Relaxed point defects in HgSnCu2Se4 (I-42m)

Each is one defect in a periodic cell, named by the atoms that it adds and removes. Nearby atoms may have rearranged, and its site needn't be the most stable one. Unless it was free, the lattice is the bulk crystal's, which may come from another functional.

One Se vacancy (Cu12Hg6Se23Sn6, charge -2), relaxed in r2SCAN:
47
Lattice="2.9324 -8.7971 -5.7397 2.9324 8.7971 -5.7397 8.7971 -2.9324 5.7397" pbc="T T T"
Hg 6.707 0.857 -9.717
Cu 5.769 -2.838 -8.824
Cu 8.902 -0.321 -8.429
Cu 5.538 3.022 -8.429
Se 4.508 -4.424 -7.518
Se 7.242 -1.563 -7.312
Se 4.298 1.352 -7.297
Hg 3.036 -3.01 -5.894
Sn 5.597 -6.098 -5.706
Hg 8.839 -3.096 -5.683
Sn 5.855 -0.038 -5.746
Se 13.264 -4.258 -4.383
Se 7.227 -4.515 -4.206
Se 10.303 -1.419 -4.151
Se 4.437 4.49 -4.175
Se 4.396 -1.446 -4.146
Se 7.274 1.422 -4.136
Cu 8.773 -5.899 -2.986
Cu 5.858 -2.976 -2.957
Cu 11.736 -3.048 -3.008
Cu 8.792 -0.002 -2.886
Cu 5.852 2.988 -2.935
Cu 2.901 -0.045 -2.842
Se 7.355 -7.436 -1.708
Se 4.327 -4.425 -1.715
Se 10.207 -4.41 -1.7
Se 7.349 -1.544 -1.673
Se 10.229 1.541 -1.683
Se 4.339 1.558 -1.731
Se 7.426 4.365 -1.709
Se 10.348 -10.322 -1.534
Se 1.411 -1.387 -1.527
Sn 8.839 -8.897 -0.105
Hg 5.869 -5.913 -0.064
Sn 8.807 -2.961 -0.076
Sn 2.869 -2.905 -0.144
Hg 5.817 0.106 -0.121
Hg 11.623 0.04 0.049
Sn 8.844 2.988 -0.007
Se 10.201 -7.357 1.521
Se 4.367 -1.537 1.514
Se 7.364 -4.364 1.559
Se 10.172 -1.55 1.619
Se 7.387 1.48 1.561
Cu 5.939 -2.852 2.849
Cu 8.879 -5.794 2.862
Cu 8.762 -0.021 2.913

One Se vacancy (Cu12Hg6Se23Sn6, charge -1, atomic moments summing to 0.8 μB), relaxed in r2SCAN:
47
Lattice="2.9324 -8.7971 -5.7397 2.9324 8.7971 -5.7397 8.7971 -2.9324 5.7397" pbc="T T T"
Cu 5.777 -2.882 -8.786
Cu 8.922 -0.307 -8.437
Cu 5.557 3.026 -8.419
Se 4.466 -4.454 -7.511
Se 7.223 -1.514 -7.35
Se 4.317 1.343 -7.33
Sn 5.637 -6.064 -5.747
Hg 8.82 -3.059 -5.725
Sn 5.845 -0.021 -5.733
Se 13.261 -4.292 -4.311
Se 7.207 -4.521 -4.217
Se 10.298 -1.418 -4.169
Se 4.44 4.456 -4.164
Se 4.392 -1.45 -4.143
Se 7.277 1.416 -4.125
Hg 3.888 -7.832 -3.998
Cu 8.766 -5.895 -3.004
Cu 5.851 -2.989 -2.962
Cu 11.708 -3.033 -3.004
Cu 8.8 -0.011 -2.89
Cu 5.865 2.963 -2.904
Cu 2.887 -0.061 -2.847
Se 7.356 -7.423 -1.699
Se 4.32 -4.413 -1.69
Se 10.193 -4.406 -1.701
Se 7.35 -1.552 -1.683
Se 4.324 1.531 -1.723
Se 10.23 1.534 -1.682
Se 7.422 4.37 -1.697
Se 10.342 -10.333 -1.532
Se 1.4 -1.398 -1.519
Sn 8.842 -8.896 -0.112
Hg 5.869 -5.904 -0.056
Hg 11.794 -5.929 -0.135
Sn 8.793 -2.968 -0.067
Sn 2.863 -2.899 -0.119
Hg 5.852 0.085 -0.121
Hg 11.621 0.03 0.032
Sn 8.861 2.997 -0.024
Se 10.196 -7.369 1.535
Se 4.376 -1.534 1.515
Se 7.402 1.505 1.548
Se 7.361 -4.371 1.57
Se 10.181 -1.555 1.61
Cu 5.937 -2.858 2.844
Cu 8.874 -5.801 2.865
Cu 8.734 -0.04 2.882

One Hg vacancy (Cu12Hg5Se24Sn6, charge -2), relaxed in r2SCAN:
47
Lattice="2.9324 -8.7971 -5.7397 2.9324 8.7971 -5.7397 8.7971 -2.9324 5.7397" pbc="T T T"
Cu 5.793 -2.868 -8.686
Se 4.478 -4.44 -7.369
Se 7.288 -1.43 -7.384
Se 4.443 1.416 -7.377
Sn 5.867 -0.015 -5.759
Sn 5.794 -5.934 -5.683
Hg 2.928 -2.977 -5.731
Hg 8.806 -2.941 -5.742
Hg 2.934 2.929 -5.727
Se 4.312 -7.407 -4.275
Se 13.261 -4.323 -4.265
Se 7.287 -4.458 -4.126
Se 4.428 -1.408 -4.104
Se 10.324 -1.404 -4.141
Se 7.277 1.422 -4.117
Se 4.443 4.472 -4.127
Cu 5.806 -8.74 -2.958
Cu 2.983 -5.916 -2.958
Cu 11.789 -2.977 -2.954
Cu 8.813 -5.884 -2.873
Cu 5.86 -2.94 -2.873
Cu 8.807 0.003 -2.888
Cu 5.861 2.956 -2.873
Cu 2.886 -0.049 -2.802
Se 7.361 -7.404 -1.641
Se 4.337 -4.383 -1.64
Se 10.241 -4.346 -1.64
Se 7.38 -1.515 -1.617
Se 4.348 1.524 -1.618
Se 10.212 1.52 -1.618
Se 7.401 4.34 -1.62
Se 10.34 -10.344 -1.472
Se 1.408 -1.402 -1.49
Sn 8.872 -8.854 -0.078
Sn 2.884 -2.875 -0.072
Hg 5.891 -5.859 -0.013
Sn 8.81 -2.944 0.01
Hg 5.844 0.007 0.033
Sn 8.862 2.984 0.058
Se 10.194 -7.381 1.636
Se 4.343 -1.53 1.639
Se 7.405 1.488 1.637
Se 7.371 -4.343 1.654
Se 10.212 -1.51 1.651
Cu 8.862 -5.822 2.941
Cu 5.906 -2.861 2.943
Cu 8.753 -0.046 2.98

One Sn vacancy (Cu12Hg6Se24Sn5, charge -4), loosely relaxed in r2SCAN:
47
Lattice="2.9324 -8.7971 -5.7397 2.9324 8.7971 -5.7397 8.7971 -2.9324 5.7397" pbc="T T T"
Hg 5.878 -0.033 -11.414
Cu 5.937 -2.874 -8.553
Cu 8.757 -0.052 -8.555
Cu 5.746 2.897 -8.543
Se 4.436 -4.412 -7.362
Se 7.122 -1.241 -7.334
Se 4.618 1.232 -7.307
Hg 8.602 -2.688 -5.907
Hg 3.201 2.749 -5.909
Sn 5.867 -5.844 -5.748
Sn 11.694 0.019 -5.733
Sn 5.882 5.811 -5.742
Hg 3.115 -2.733 -5.551
Hg 8.536 2.739 -5.569
Se 4.622 -1.241 -4.192
Se 7.092 1.202 -4.199
Se 4.439 -7.245 -4.088
Se 7.292 -4.405 -4.131
Se 13.115 -4.447 -4.074
Se 10.275 -1.418 -4.129
Se 4.436 4.432 -4.107
Cu 5.977 2.872 -2.962
Cu 8.794 -5.83 -2.88
Cu 5.785 -2.863 -2.935
Cu 3.011 -0.073 -2.929
Cu 8.723 0.071 -2.928
Cu 11.724 2.908 -2.861
Cu 8.809 5.835 -2.869
Cu 11.769 -2.826 -2.82
Se 4.355 1.538 -1.652
Se 10.223 -10.218 -1.607
Se 7.368 -7.353 -1.634
Se 4.373 -4.377 -1.638
Se 10.244 -4.344 -1.621
Se 1.518 -1.515 -1.608
Se 7.405 -1.548 -1.64
Se 10.236 1.451 -1.592
Se 7.342 4.364 -1.595
Hg 5.868 -0.02 -0.054
Sn 8.827 -2.946 0.016
Sn 8.828 2.949 -0.048
Se 10.23 -7.352 1.572
Se 7.364 -4.394 1.587
Se 4.368 -1.507 1.614
Se 10.254 -1.503 1.625
Se 7.377 1.529 1.591
Cu 8.819 0.007 2.854

One Sn vacancy (Cu12Hg6Se24Sn5, charge -3, atomic moments summing to 0.8 μB), loosely relaxed in r2SCAN:
47
Lattice="2.9324 -8.7971 -5.7397 2.9324 8.7971 -5.7397 8.7971 -2.9324 5.7397" pbc="T T T"
Hg 5.875 -0.024 -11.419
Cu 5.942 -2.911 -8.579
Cu 8.755 -0.043 -8.571
Cu 5.761 2.921 -8.562
Se 4.431 -4.415 -7.36
Se 7.121 -1.262 -7.38
Se 4.6 1.257 -7.365
Hg 8.594 -2.687 -5.89
Hg 3.175 2.727 -5.874
Sn 5.879 -5.834 -5.761
Sn 11.699 0.017 -5.736
Sn 5.875 5.823 -5.741
Hg 8.547 2.743 -5.582
Hg 3.128 -2.736 -5.548
Se 4.631 -1.229 -4.208
Se 7.109 1.218 -4.194
Se 4.449 -7.232 -4.111
Se 13.113 -4.464 -4.092
Se 7.289 -4.4 -4.133
Se 10.267 -1.409 -4.115
Se 4.46 4.408 -4.104
Cu 8.789 -5.832 -2.888
Cu 5.782 -2.859 -2.941
Cu 3.022 -0.086 -2.918
Cu 8.729 0.084 -2.908
Cu 6.004 2.874 -2.931
Cu 11.719 2.905 -2.859
Cu 8.809 5.834 -2.875
Cu 11.743 -2.848 -2.817
Se 10.22 -10.22 -1.608
Se 7.366 -7.351 -1.628
Se 4.375 -4.361 -1.634
Se 10.236 -4.361 -1.606
Se 1.516 -1.513 -1.608
Se 7.399 -1.542 -1.634
Se 4.36 1.534 -1.647
Se 10.245 1.454 -1.581
Se 7.346 4.38 -1.581
Sn 8.821 -2.941 0.02
Hg 5.861 -0.019 -0.047
Sn 8.808 2.933 -0.039
Se 10.23 -7.344 1.58
Se 7.364 -4.395 1.593
Se 4.364 -1.506 1.622
Se 10.258 -1.513 1.637
Se 7.37 1.519 1.6
Cu 8.82 0.002 2.859

One interstitial Se atom (Cu12Hg6Se25Sn6, charge -2), loosely relaxed in r2SCAN:
49
Lattice="2.9324 -8.7971 -5.7397 2.9324 8.7971 -5.7397 8.7971 -2.9324 5.7397" pbc="T T T"
Cu 8.829 -0.041 -8.536
Cu 6.113 -2.891 -8.342
Se 4.588 -4.501 -7.321
Se 4.521 1.564 -7.182
Se 7.547 -1.484 -7.091
Hg 2.985 -2.988 -5.844
Sn 5.932 -0.021 -5.759
Sn 11.772 -0.055 -5.722
Sn 5.894 -5.936 -5.649
Hg 9.132 -3.285 -5.597
Hg 8.656 3.044 -5.539
Se 4.425 -1.406 -4.173
Se 4.475 -7.388 -4.099
Se 11.727 -6.112 -4.096
Se 10.431 -1.526 -4.07
Se 4.399 4.518 -4.134
Se 7.307 -4.463 -4.045
Se 7.237 1.384 -4.031
Se 13.494 -4.297 -3.768
Se 9.672 -7.706 -3.589
Cu 3.027 -5.917 -2.872
Cu 5.827 -2.92 -2.93
Cu 8.875 -0.082 -2.939
Cu 2.944 0.052 -2.946
Cu 5.817 3.039 -2.91
Cu 11.931 -2.828 -2.729
Cu 8.54 -5.853 -2.56
Se 10.411 1.525 -1.952
Se 7.467 4.457 -1.851
Se 10.259 -4.367 -1.682
Se 7.41 -1.572 -1.711
Se 1.571 -1.459 -1.673
Se 4.297 1.584 -1.703
Se 10.362 -10.226 -1.572
Se 4.366 -4.334 -1.613
Se 7.176 -7.392 -1.333
Sn 8.085 2.09 -0.773
Sn 8.855 -2.936 -0.083
Hg 5.891 0.064 -0.137
Sn 2.915 -2.901 -0.014
Hg 11.55 0.27 0.002
Hg 11.555 5.666 -0.025
Se 4.347 -1.466 1.547
Se 10.225 -1.464 1.55
Se 10.348 -7.411 1.575
Se 7.439 -4.267 1.604
Cu 8.992 -5.767 2.678
Cu 8.869 0.109 2.711
Cu 5.967 -2.74 2.792

One interstitial Se atom (Cu12Hg6Se25Sn6, charge -1, atomic moments summing to 0.8 μB), loosely relaxed in r2SCAN:
49
Lattice="2.9324 -8.7971 -5.7397 2.9324 8.7971 -5.7397 8.7971 -2.9324 5.7397" pbc="T T T"
Cu 8.825 -0.027 -8.554
Cu 6.077 -2.868 -8.395
Se 4.591 -4.454 -7.278
Se 4.517 1.532 -7.217
Se 7.525 -1.474 -7.139
Hg 2.959 -2.964 -5.784
Sn 5.931 -0.03 -5.757
Sn 5.906 -5.945 -5.66
Sn 11.769 -0.031 -5.725
Hg 9.095 -3.272 -5.647
Hg 8.653 3.046 -5.558
Se 4.46 -1.427 -4.152
Se 4.47 -7.369 -4.107
Se 11.655 -6.113 -4.071
Se 7.344 -4.499 -4.059
Se 10.442 -1.547 -4.12
Se 4.402 4.524 -4.143
Se 7.262 1.374 -4.047
Se 13.423 -4.31 -3.824
Se 9.697 -7.73 -3.541
Cu 8.913 -0.103 -2.971
Cu 2.961 0.049 -2.965
Cu 3.023 -5.91 -2.871
Cu 5.879 -2.956 -2.921
Cu 5.851 3.039 -2.925
Cu 11.88 -2.862 -2.713
Cu 8.59 -5.85 -2.529
Se 10.401 1.508 -1.929
Se 7.484 4.457 -1.854
Se 7.428 -1.563 -1.722
Se 1.58 -1.454 -1.693
Se 4.308 1.596 -1.722
Se 10.325 -10.256 -1.567
Se 4.369 -4.332 -1.624
Se 10.238 -4.335 -1.603
Se 7.176 -7.389 -1.353
Sn 8.075 2.083 -0.802
Hg 5.904 0.074 -0.159
Sn 2.926 -2.895 -0.029
Sn 8.822 -2.892 -0.033
Hg 11.589 0.221 -0.017
Hg 11.645 5.669 -0.019
Se 4.348 -1.438 1.522
Se 10.328 -7.411 1.597
Se 7.428 -4.28 1.614
Se 10.212 -1.433 1.588
Cu 8.97 -5.774 2.708
Cu 5.946 -2.738 2.749
Cu 8.856 0.125 2.884

One interstitial Hg atom (Cu12Hg7Se24Sn6, charge +2), loosely relaxed in r2SCAN:
49
Lattice="2.9324 -8.7971 -5.7397 2.9324 8.7971 -5.7397 8.7971 -2.9324 5.7397" pbc="T T T"
Cu 5.842 2.931 -8.563
Cu 5.692 -2.819 -8.534
Se 4.48 1.179 -7.481
Se 4.402 -4.473 -7.401
Se 7.33 -1.459 -7.41
Hg 4.359 2.995 -5.795
Sn 5.843 -5.858 -5.75
Sn 5.894 -0.186 -5.725
Sn 11.662 0.002 -5.704
Hg 8.708 2.838 -5.706
Hg 8.712 -2.93 -5.646
Se 4.434 -7.251 -4.097
Se 7.256 -4.479 -4.077
Se 13.09 -4.348 -4.126
Se 4.401 -1.515 -4.112
Se 10.208 -1.373 -4.064
Se 7.159 1.381 -4.092
Se 4.475 4.741 -4.045
Cu 5.864 -8.756 -2.886
Cu 5.841 -2.978 -2.852
Cu 11.529 -2.986 -2.907
Cu 5.806 3.011 -2.933
Cu 8.754 -5.903 -2.85
Cu 3.029 -0.063 -2.814
Cu 8.705 0.02 -2.787
Cu 8.758 5.922 -2.838
Se 4.335 1.567 -1.671
Se 10.063 1.763 -1.728
Se 7.256 4.471 -1.652
Se 10.159 -10.177 -1.6
Se 7.329 -7.365 -1.59
Se 4.316 -4.353 -1.577
Se 10.161 -4.433 -1.586
Se 7.327 -1.559 -1.59
Se 1.475 -1.443 -1.609
Hg 5.87 0.102 -0.055
Hg 11.701 -11.617 0.013
Hg 11.68 -5.971 0.011
Sn 8.635 -3.121 0.006
Sn 3.051 -2.718 -0.02
Hg 10.204 -0.016 -0.025
Sn 8.639 3.136 0.017
Se 7.363 1.553 1.615
Se 10.176 -7.411 1.684
Se 7.225 -4.416 1.689
Se 10.075 -1.739 1.748
Se 4.434 -1.375 1.651
Cu 8.861 -5.783 2.8
Cu 8.743 -0.001 2.83

One interstitial Sn atom (Cu12Hg6Se24Sn7, charge +2), loosely relaxed in r2SCAN:
49
Lattice="2.9324 -8.7971 -5.7397 2.9324 8.7971 -5.7397 8.7971 -2.9324 5.7397" pbc="T T T"
Cu 5.856 -2.911 -8.626
Cu 8.713 0.096 -8.492
Cu 5.817 2.976 -8.55
Se 4.444 -4.397 -7.361
Se 7.255 -1.423 -7.359
Se 4.424 1.423 -7.365
Sn 5.817 -5.822 -5.718
Hg 2.933 -2.964 -5.671
Hg 8.774 -2.875 -5.717
Sn 5.838 -0.007 -5.75
Sn 11.673 0.064 -5.654
Hg 8.731 2.913 -5.738
Hg 3.192 8.656 -5.561
Se 7.286 -4.436 -4.127
Se 13.169 -4.415 -4.101
Se 4.464 -1.451 -4.112
Se 10.28 -1.41 -4.085
Se 7.268 1.405 -4.118
Se 4.404 4.477 -4.145
Se 4.421 -7.202 -4.038
Cu 5.842 2.948 -3.002
Cu 8.748 -5.846 -2.877
Cu 5.901 -2.939 -2.865
Cu 11.753 -2.899 -2.909
Cu 2.935 -0.082 -2.922
Cu 8.751 -0.013 -2.893
Cu 11.699 2.925 -2.793
Cu 8.688 5.788 -2.682
Se 4.192 1.629 -1.804
Se 10.328 -4.45 -1.737
Se 7.412 -1.551 -1.676
Se 7.381 -7.35 -1.607
Se 4.374 -4.344 -1.632
Se 1.529 -1.539 -1.635
Se 10.181 1.485 -1.647
Se 7.26 4.288 -1.597
Se 10.24 -10.275 -1.357
Hg 5.738 0.378 -0.271
Sn 8.938 -3.077 -0.147
Sn 2.954 -2.96 -0.008
Hg 11.738 0.028 -0.034
Sn 8.866 2.991 -0.045
Se 7.405 -4.41 1.612
Se 10.279 -1.581 1.579
Sn 7.078 -1.362 1.565
Se 7.384 1.618 1.608
Se 10.2 -7.339 1.683
Se 4.199 -1.42 1.668
Cu 8.854 0.014 2.945

One interstitial Sn atom (Cu12Hg6Se24Sn7, charge +1, atomic moments summing to 0.7 μB), relaxed in r2SCAN:
49
Lattice="2.9324 -8.7971 -5.7397 2.9324 8.7971 -5.7397 8.7971 -2.9324 5.7397" pbc="T T T"
Cu 5.851 -2.969 -8.582
Cu 5.784 3.029 -8.569
Cu 8.677 0.168 -8.453
Se 4.439 -4.555 -7.412
Se 7.232 -1.408 -7.337
Se 4.42 1.482 -7.338
Hg 3.012 -3.044 -5.76
Hg 3.137 -8.786 -5.666
Sn 5.885 -5.875 -5.724
Sn 5.792 0.001 -5.746
Sn 11.68 0.089 -5.653
Sn 5.852 5.848 -5.675
Hg 8.743 -2.798 -5.635
Se 7.255 1.441 -4.177
Se 7.286 -4.449 -4.101
Se 13.279 -4.343 -4.075
Se 4.441 -1.472 -4.118
Se 4.411 4.418 -4.089
Se 4.404 -7.159 -4.038
Se 10.254 -1.316 -4.027
Cu 11.79 -2.818 -2.951
Cu 8.819 -5.88 -2.917
Cu 5.835 -2.981 -2.858
Cu 2.877 -0.129 -2.947
Cu 5.818 2.872 -2.852
Cu 11.678 2.96 -2.776
Cu 8.655 0.083 -2.75
Cu 8.532 5.868 -2.591
Se 10.533 -4.56 -1.899
Se 7.5 -1.752 -1.673
Se 4.182 1.45 -1.704
Se 7.384 -7.3 -1.589
Se 4.326 -4.335 -1.58
Se 1.512 -1.544 -1.59
Se 10.206 1.517 -1.564
Se 7.212 4.292 -1.465
Se 10.151 -10.236 -1.445
Hg 6.57 0.756 -0.985
Sn 9.007 -3.403 -0.111
Hg 5.888 -5.771 0.041
Sn 8.936 3.088 0.04
Hg 11.665 -0.047 0.091
Sn 6.833 -1.412 1.268
Se 7.416 1.568 1.511
Se 10.185 -1.652 1.573
Se 10.186 -7.27 1.667
Se 4.127 -1.453 1.775
Se 7.212 -4.354 1.855
Cu 8.736 -0.104 2.83

Se in place of one Cu atom (Cu11Hg6Se25Sn6, charge +3), loosely relaxed in r2SCAN:
48
Lattice="2.9324 -8.7971 -5.7397 2.9324 8.7971 -5.7397 8.7971 -2.9324 5.7397" pbc="T T T"
Cu 5.86 -2.977 -8.681
Cu 8.892 -0.123 -8.598
Se 6.436 2.52 -8.081
Se 4.414 -4.401 -7.392
Se 7.259 -1.45 -7.44
Se 4.269 1.225 -7.374
Sn 5.873 -5.789 -5.777
Hg 8.781 -2.918 -5.815
Sn 5.862 -0.057 -5.775
Hg 8.986 2.815 -5.543
Se 4.6 -7.511 -4.243
Se 4.391 -1.432 -4.166
Se 10.238 -1.394 -4.174
Se 4.433 4.418 -4.181
Se 13.109 -4.477 -4.111
Se 7.299 -4.395 -4.126
Se 7.225 1.435 -4.14
Cu 11.541 -3.016 -2.995
Cu 5.964 -2.766 -2.961
Cu 8.719 -5.861 -2.874
Cu 2.946 0.014 -2.897
Cu 8.775 0.058 -2.929
Cu 5.859 2.966 -2.88
Cu 11.684 3.013 -2.817
Se 4.338 1.549 -1.653
Se 10.168 1.557 -1.658
Se 10.207 -10.14 -1.6
Se 7.337 -7.394 -1.647
Se 10.158 -4.37 -1.631
Se 1.534 -1.468 -1.616
Se 7.414 -1.428 -1.621
Se 7.379 4.361 -1.649
Se 4.731 -4.138 -1.414
Hg 11.535 5.758 -0.09
Sn 8.778 -8.722 0.031
Hg 11.622 -5.95 0.033
Sn 2.94 -2.907 0.006
Sn 8.792 -2.897 -0.002
Hg 5.83 0.022 -0.035
Hg 11.644 0.033 -0.048
Sn 8.723 2.901 0.007
Se 10.065 -7.277 1.638
Se 4.423 -1.534 1.617
Se 10.225 -1.473 1.64
Se 7.308 1.501 1.642
Se 7.387 -4.253 1.697
Cu 5.881 -2.887 2.925
Cu 8.791 0.035 2.855

Se in place of one Cu atom (Cu11Hg6Se25Sn6, charge +1), loosely relaxed in r2SCAN:
48
Lattice="2.9324 -8.7971 -5.7397 2.9324 8.7971 -5.7397 8.7971 -2.9324 5.7397" pbc="T T T"
Se 5.383 2.441 -9.163
Cu 5.869 -2.962 -8.601
Cu 8.902 -0.09 -8.496
Se 7.279 -1.448 -7.361
Se 4.455 -4.477 -7.341
Se 4.189 1.231 -7.313
Sn 5.929 -5.878 -5.736
Hg 8.767 -2.976 -5.71
Hg 3.088 -2.857 -5.739
Sn 5.959 0.035 -5.725
Sn 11.716 -0.019 -5.722
Hg 2.902 3.104 -5.651
Se 4.646 -7.617 -4.282
Se 13.125 -4.496 -4.088
Se 7.266 -4.442 -4.058
Se 4.521 -1.362 -4.093
Se 10.291 -1.441 -4.099
Se 7.343 1.492 -4.11
Se 4.507 4.498 -4.108
Cu 8.72 -5.931 -2.863
Cu 11.554 -3.11 -2.898
Cu 3.012 0.046 -2.874
Cu 8.839 0.048 -2.913
Cu 5.913 2.963 -2.873
Cu 5.928 -2.857 -2.802
Cu 11.658 3.101 -2.719
Se 10.243 -10.184 -1.626
Se 7.333 -7.382 -1.554
Se 10.14 -4.469 -1.567
Se 4.406 -4.241 -1.608
Se 1.608 -1.475 -1.645
Se 7.457 -1.45 -1.624
Se 4.421 1.544 -1.632
Se 10.201 1.551 -1.617
Se 7.385 4.389 -1.613
Hg 11.596 5.697 -0.112
Hg 5.855 -5.73 -0.022
Sn 3.015 -2.884 0.002
Sn 8.827 -2.897 0.015
Hg 5.894 -0.005 -0.014
Sn 8.74 2.92 0.015
Se 10.018 -7.118 1.586
Se 4.422 -1.479 1.648
Se 10.281 -1.487 1.636
Se 7.376 -4.276 1.655
Se 7.354 1.504 1.658
Cu 8.826 0.004 2.84
Cu 5.873 -2.89 2.899

Se in place of one Hg atom (Cu12Hg5Se25Sn6, charge +2), loosely relaxed in r2SCAN:
48
Lattice="2.9324 -8.7971 -5.7397 2.9324 8.7971 -5.7397 8.7971 -2.9324 5.7397" pbc="T T T"
Se 5.907 -0.031 -11.421
Cu 5.865 -2.929 -8.609
Cu 8.775 0.026 -8.568
Cu 5.843 2.915 -8.579
Se 4.414 -4.432 -7.39
Se 7.261 -1.421 -7.336
Se 4.422 1.407 -7.339
Sn 5.859 -5.862 -5.803
Hg 2.941 -2.888 -5.741
Hg 8.804 -2.944 -5.741
Sn 5.857 0.007 -5.718
Sn 11.704 -0.002 -5.738
Hg 8.774 2.915 -5.704
Sn 5.885 5.822 -5.704
Se 4.369 -7.329 -4.088
Se 7.239 -4.467 -4.128
Se 13.168 -4.424 -4.051
Se 4.446 -1.436 -4.093
Se 10.296 -1.431 -4.11
Se 7.277 1.421 -4.092
Se 4.431 4.436 -4.1
Cu 8.763 -5.853 -2.909
Cu 5.89 -2.949 -2.859
Cu 11.721 -2.942 -2.863
Cu 2.93 -0.033 -2.862
Cu 8.804 0.003 -2.881
Cu 5.859 2.928 -2.872
Se 10.217 -10.19 -1.69
Se 10.205 -4.371 -1.652
Se 1.529 -1.547 -1.663
Se 7.377 -7.361 -1.64
Se 4.353 -4.361 -1.647
Se 7.383 -1.51 -1.638
Se 4.357 1.488 -1.63
Se 10.238 1.506 -1.644
Se 7.376 4.361 -1.649
Sn 8.816 2.933 -0.057
Sn 8.805 -2.925 -0.026
Hg 5.899 -0.003 -0.004
Hg 11.715 -0.002 0.01
Se 10.235 -7.383 1.609
Se 7.381 -4.339 1.606
Se 4.335 -1.468 1.637
Se 10.226 -1.525 1.624
Se 7.395 1.553 1.623
Cu 8.823 -5.862 2.831
Cu 8.795 0 2.828
Cu 5.857 -2.886 2.852

Cu in place of one Se atom (Cu13Hg6Se23Sn6, charge +1), relaxed in r2SCAN:
48
Lattice="2.9324 -8.7971 -5.7397 2.9324 8.7971 -5.7397 8.7971 -2.9324 5.7397" pbc="T T T"
Cu 5.81 -2.935 -8.714
Cu 6.579 0.738 -8.538
Cu 8.961 -0.203 -8.392
Cu 5.62 3.084 -8.367
Se 4.474 -4.486 -7.444
Se 7.199 -1.393 -7.396
Se 4.423 1.324 -7.387
Sn 5.568 -6.148 -5.705
Hg 8.82 -3.123 -5.674
Hg 8.795 2.902 -5.731
Sn 5.819 -0.029 -5.619
Hg 3.43 -8.251 -5.382
Se 7.125 -4.559 -4.22
Se 13.261 -4.344 -4.238
Se 10.279 -1.438 -4.155
Se 4.354 -1.485 -4.097
Se 7.283 1.418 -4.071
Se 4.46 4.435 -4.112
Cu 8.77 -5.838 -3.042
Cu 11.693 -3.016 -2.982
Cu 5.855 -2.988 -2.947
Cu 8.801 -0.032 -2.873
Cu 2.882 -0.05 -2.844
Cu 5.853 2.92 -2.836
Se 7.395 -7.34 -1.668
Se 10.201 -4.402 -1.697
Se 7.345 -1.556 -1.681
Se 4.286 1.514 -1.664
Se 10.228 1.521 -1.696
Se 7.398 4.367 -1.689
Se 10.317 -10.246 -1.572
Se 4.348 -4.365 -1.628
Se 1.433 -1.442 -1.52
Hg 11.768 -5.932 -0.125
Sn 8.799 -2.954 -0.074
Hg 5.878 0.071 -0.117
Sn 8.812 -8.831 -0.047
Sn 2.913 -2.896 -0.01
Sn 8.852 2.972 -0.049
Hg 11.609 0.115 0.061
Se 7.404 1.523 1.549
Se 10.208 -7.349 1.591
Se 7.376 -4.336 1.585
Se 10.224 -1.551 1.587
Se 4.405 -1.491 1.589
Cu 8.795 -0.019 2.82
Cu 8.82 -5.794 2.862
Cu 5.931 -2.894 2.889

Cu in place of one Se atom (Cu13Hg6Se23Sn6, charge -1), loosely relaxed in r2SCAN:
48
Lattice="2.9324 -8.7971 -5.7397 2.9324 8.7971 -5.7397 8.7971 -2.9324 5.7397" pbc="T T T"
Cu 5.752 -2.969 -8.74
Cu 8.855 -0.246 -8.564
Cu 5.489 2.939 -8.587
Se 4.512 -4.518 -7.367
Se 7.192 -1.46 -7.424
Se 4.287 1.348 -7.345
Hg 8.96 -2.865 -5.903
Hg 3.003 -2.975 -5.838
Sn 5.821 -0.015 -5.755
Hg 8.753 2.936 -5.724
Sn 5.839 -5.916 -5.532
Hg 3.392 -8.208 -4.779
Se 7.493 -4.287 -4.297
Se 13.149 -4.44 -4.249
Se 10.328 -1.361 -4.187
Se 4.402 -1.433 -4.108
Se 7.254 1.4 -4.116
Se 4.415 4.421 -4.121
Cu 4.882 -6.756 -3.279
Cu 8.793 -5.855 -3.028
Cu 5.94 -2.968 -3.034
Cu 11.682 -3.016 -3.022
Cu 8.796 -0.019 -2.885
Cu 5.808 2.91 -2.878
Cu 2.878 -0.083 -2.777
Se 4.465 -4.641 -2.002
Se 7.241 -7.32 -1.842
Se 10.209 -4.4 -1.682
Se 7.354 -1.541 -1.659
Se 10.22 1.501 -1.652
Se 7.442 4.314 -1.735
Se 4.287 1.531 -1.603
Se 10.335 -10.324 -1.475
Se 1.389 -1.403 -1.442
Sn 8.777 -8.785 -0.17
Sn 2.894 -3.063 -0.193
Sn 8.803 -2.961 -0.056
Hg 5.806 0.007 -0.059
Sn 8.779 2.901 -0.017
Hg 11.632 0.01 0.079
Se 10.136 -7.292 1.528
Se 4.349 -1.612 1.531
Se 7.366 -4.362 1.58
Se 10.187 -1.573 1.646
Se 7.372 1.43 1.602
Cu 5.952 -2.844 2.872
Cu 8.764 -0.053 2.949
Cu 8.839 -5.775 2.95
